Relaxed structures: Fm-3m Pt(111) on P4/mmm NbIr(101)

2 cells of Pt(111) on 1 of NbIr(101), with [10-1] along [010]; the film is strained by +2.5% and −0.5% in the plane and −1.2% along its normal. The learned potential PET-MAD placed the film on the substrate, for up to three pairs of terminations. DFT then relaxed up to 6 Å on each side of the interface, with the rest of the substrate held and the rest of the film rigid, and the same atoms of each slab alone.

The interface (6 Ir, 6 Nb and 12 Pt atoms), relaxed in r2SCAN+rVV10:
24
Lattice="2.8529 0 0 0 4.7974 0 0 0 38.4" pbc="T T F"
Nb 0.001 0.374 6.698
Ir 1.431 2.772 6.89
Ir 1.426 0.454 8.918
Nb 2.852 2.817 9.142
Ir 1.426 2.107 11.363
Nb 0 4.505 11.363
Nb 0 1.404 13.656
Ir 1.426 3.803 13.656
Nb 0.001 3.069 15.94
Ir 1.427 0.681 15.968
Nb 0.001 0.023 18.246
Ir 1.428 2.411 18.229
Pt 1.428 0.817 20.442
Pt 0.002 3.223 20.433
Pt 1.429 3.956 22.705
Pt 0.002 1.566 22.763
Pt 1.429 2.337 24.987
Pt 0.003 4.725 24.968
Pt 1.43 0.731 27.198
Pt 0.004 3.13 27.198
Pt 0.007 1.518 29.417
Pt 1.433 3.916 29.417
Pt 1.436 2.307 31.677
Pt 0.01 4.705 31.677

The slab of P4/mmm NbIr(101) alone (6 Ir and 6 Nb atoms), relaxed in r2SCAN+rVV10:
12
Lattice="2.8529 0 0 0 4.7974 0 0 0 25.6" pbc="T T F"
Nb 0.001 0.374 6.994
Ir 1.431 2.772 7.186
Ir 1.426 0.454 9.215
Nb 2.852 2.817 9.438
Ir 1.426 2.107 11.66
Nb 0 4.505 11.66
Nb 0 1.404 13.953
Ir 1.426 3.803 13.953
Nb 0 3.074 16.177
Ir 1.427 0.657 16.368
Ir 1.427 3.191 18.396
Nb 0 0.777 18.637

The strained slab of Fm-3m Pt(111) alone (12 Pt atoms), relaxed in r2SCAN+rVV10:
12
Lattice="2.8529 0 0 0 4.7974 0 0 0 25.6" pbc="T T F"
Pt 1.438 0.806 7.251
Pt 0.011 3.205 7.251
Pt 0.009 1.573 9.502
Pt 1.436 3.971 9.502
Pt 1.435 2.348 11.704
Pt 0.008 4.747 11.704
Pt 1.435 0.737 13.909
Pt 0.009 3.136 13.909
Pt 0.012 1.524 16.128
Pt 1.438 3.922 16.128
Pt 1.441 2.313 18.387
Pt 0.015 4.712 18.387
